Relaxed surfaces of MgWN2 (P63/mmc)

Miller indices refer to the conventional cell with roughly a = 2.9 Å, c = 10.6 Å. A slab's termination, or an adsorbate's site, needn't be the most stable one. Unless it was free, the lattice is the bulk crystal's, which may come from another functional.

A (0001) slab (4 Mg, 8 N and 4 W atoms), relaxed in r2SCAN+rVV10:
16
Lattice="2.9039 0 0 0 5.0297 0 0 0 25.2839" pbc="T T F"
Mg 0 0.036 7.57
N 1.452 4.224 8.725
N 0 1.647 8.797
W 1.452 0.851 10.032
W 0 3.334 9.963
N 0 1.694 11.319
N 1.452 4.174 11.281
Mg 0 5.019 12.632
Mg 1.452 2.526 12.652
N 1.452 0.821 13.965
N 0 3.37 14.002
W 0 1.664 15.252
W 1.452 4.211 15.321
N 1.452 0.868 16.487
N 0 3.32 16.559
Mg 1.452 2.479 17.713

A (0001) slab (2 Mg, 4 N and 2 W atoms), relaxed in r2SCAN+rVV10 with the first 4 atoms held:
8
Lattice="2.9039 0 0 -1.452 2.5149 0 0 0 23.9455" pbc="T T F"
W 1.452 0.838 10.006
N 0 1.677 11.304
Mg 0 0 12.642
N 1.452 0.838 13.98
Mg 0 0 7.354
N 0 1.677 8.702
W 0 1.677 15.337
N 1.452 0.838 16.417

A (10-10) slab (10 Mg, 20 N and 10 W atoms), relaxed in r2SCAN+rVV10:
40
Lattice="2.9039 0 0 0 10.5439 0 0 0 28.1526" pbc="T T F"
W 1.452 7.908 7.528
N 0 6.61 8.215
N 0 9.206 8.215
Mg 1.452 0.049 9.039
Mg 1.452 5.223 9.039
N 0 1.324 9.88
N 0 3.948 9.88
W 0 7.908 9.939
W 1.452 2.636 10.645
N 1.452 6.626 10.756
N 1.452 9.19 10.756
Mg 0 0.017 11.551
Mg 0 5.255 11.551
N 1.452 1.355 12.37
N 1.452 3.917 12.37
W 1.452 7.908 12.436
W 0 2.636 13.202
N 0 6.612 13.263
N 0 9.204 13.263
Mg 1.452 0 14.076
Mg 1.452 5.272 14.076
N 0 1.34 14.89
N 0 3.932 14.89
W 0 7.908 14.951
W 1.452 2.636 15.716
N 1.452 6.627 15.783
N 1.452 9.189 15.783
Mg 0 5.289 16.602
Mg 0 10.527 16.602
N 1.452 1.354 17.396
N 1.452 3.918 17.396
W 1.452 7.908 17.508
W 0 2.636 18.213
N 0 6.596 18.273
N 0 9.22 18.273
Mg 1.452 5.321 19.114
Mg 1.452 10.494 19.114
N 0 1.338 19.938
N 0 3.934 19.938
W 1.452 2.636 20.625

A (10-11) slab (20 Mg, 40 N and 20 W atoms), relaxed in r2SCAN+rVV10:
80
Lattice="2.9039 0 0 0 21.6793 0 0 0 26.9712" pbc="T T F"
Mg 0 0.015 7.458
W 0 7.963 7.678
W 1.452 18.945 7.718
N 1.452 6.552 8.06
N 0 17.535 8.085
N 1.452 1.07 8.517
Mg 1.452 15.966 8.543
Mg 0 5.035 8.568
N 1.452 9.055 8.631
N 0 12.151 8.566
N 0 20.009 8.783
N 1.452 3.618 9.114
N 0 14.593 9.089
W 1.452 13.072 9.47
W 0 2.174 9.569
Mg 0 10.358 9.562
Mg 1.452 21.113 9.878
W 1.452 7.459 10.031
W 0 18.344 10.085
N 0 6.033 10.547
N 1.452 16.929 10.58
N 1.452 11.404 10.873
N 0 0.545 10.961
Mg 1.452 4.521 11.028
Mg 0 15.39 11.015
N 0 8.535 11.105
N 1.452 19.417 11.198
N 0 3.035 11.532
N 1.452 13.885 11.516
W 0 12.443 12.008
W 1.452 1.598 12.059
Mg 1.452 9.703 12.165
Mg 0 20.509 12.321
W 0 6.902 12.466
W 1.452 17.76 12.52
N 1.452 5.45 12.981
N 0 16.308 13.011
N 0 10.784 13.327
N 1.452 21.629 13.412
Mg 0 3.961 13.486
Mg 1.452 14.801 13.486
N 1.452 7.972 13.56
N 0 18.817 13.644
N 1.452 2.472 13.99
N 0 13.293 13.96
W 0 1.02 14.505
W 1.452 11.841 14.451
Mg 0 9.093 14.65
Mg 1.452 19.899 14.806
W 1.452 6.324 14.913
W 0 17.158 14.963
N 0 4.887 15.439
N 1.452 15.717 15.455
N 1.452 10.184 15.774
Mg 1.452 3.401 15.943
N 0 21.066 15.866
N 0 7.377 16.01
Mg 0 14.212 15.957
N 1.452 18.198 16.099
N 0 1.89 16.424
N 1.452 12.672 16.391
W 1.452 0.463 16.94
W 0 11.257 16.886
Mg 1.452 8.489 17.093
W 0 5.748 17.402
Mg 0 19.244 17.41
W 1.452 16.529 17.501
N 1.452 4.304 17.857
N 0 15.009 17.882
N 0 9.593 18.189
N 1.452 20.547 18.34
Mg 0 2.887 18.403
Mg 1.452 13.636 18.428
N 0 17.451 18.405
N 1.452 6.852 18.455
N 1.452 1.371 18.911
N 0 12.067 18.887
W 1.452 10.657 19.253
W 0 21.639 19.293
Mg 0 7.908 19.513

A (10-13) slab (20 Mg, 40 N and 20 W atoms), relaxed in r2SCAN+rVV10:
80
Lattice="5.8078 0 0 1.452 12.9651 0 0 0 24.9661" pbc="T T F"
Mg 5.808 0.102 7.455
N 4.357 10.533 7.906
N 1.452 10.803 7.966
N 2.904 4.198 8.18
N 5.807 4.207 8.232
Mg 4.353 5.847 8.288
Mg 1.454 5.867 8.282
W 1.439 2.722 8.351
W 4.369 2.72 8.351
N 2.88 7.482 8.405
N 5.831 7.482 8.403
W 4.355 8.928 8.685
W 1.452 9.075 8.667
N 1.442 0.67 8.828
N 4.365 0.669 8.828
Mg 2.969 11.544 9.247
Mg 5.743 11.543 9.247
N 2.894 9.447 10.088
N 5.818 9.446 10.087
W 2.904 1.169 10.241
W 5.808 1.184 10.278
N 1.454 2.743 10.344
N 4.354 2.742 10.343
Mg 2.904 4.345 10.418
Mg 5.808 4.35 10.43
N 1.453 5.873 10.519
N 4.355 5.874 10.516
W 2.897 7.394 10.629
W 5.815 7.393 10.628
N 4.356 12.112 10.838
N 1.452 12.131 10.855
Mg 1.452 10.091 11.476
Mg 4.356 10.073 11.481
N 1.452 7.954 12.057
N 4.356 7.954 12.053
W 2.903 12.68 12.298
W 5.808 12.678 12.302
N 2.904 1.249 12.377
N 5.808 1.252 12.4
Mg 1.452 2.824 12.483
Mg 4.356 2.824 12.483
N 2.904 4.396 12.566
N 5.808 4.399 12.589
W 1.453 5.933 12.668
W 4.355 5.935 12.664
N 2.904 10.659 12.909
N 5.808 10.659 12.913
Mg 2.904 8.522 13.49
Mg 5.808 8.54 13.485
N 2.904 6.482 14.111
N 5.807 6.501 14.128
W 1.459 11.22 14.337
W 4.349 11.22 14.338
N 2.903 12.74 14.447
Mg 2.904 1.298 14.536
Mg 5.808 1.303 14.548
N 5.809 12.74 14.45
N 1.45 2.905 14.623
N 4.358 2.906 14.623
W 2.904 4.464 14.689
W 5.808 4.479 14.725
N 1.461 9.166 14.878
N 4.346 9.167 14.879
Mg 1.387 7.069 15.719
Mg 4.42 7.07 15.719
N 1.462 4.978 16.138
N 4.346 4.979 16.138
W 2.903 9.538 16.299
W 5.809 9.685 16.281
W 1.465 2.926 16.615
W 4.343 2.928 16.615
N 1.476 11.131 16.561
N 4.333 11.131 16.563
N 2.904 1.441 16.734
Mg 2.902 12.746 16.684
Mg 5.81 12.766 16.678
N 5.808 1.45 16.786
N 2.903 7.81 17
N 5.807 8.08 17.06
Mg 2.904 5.546 17.511
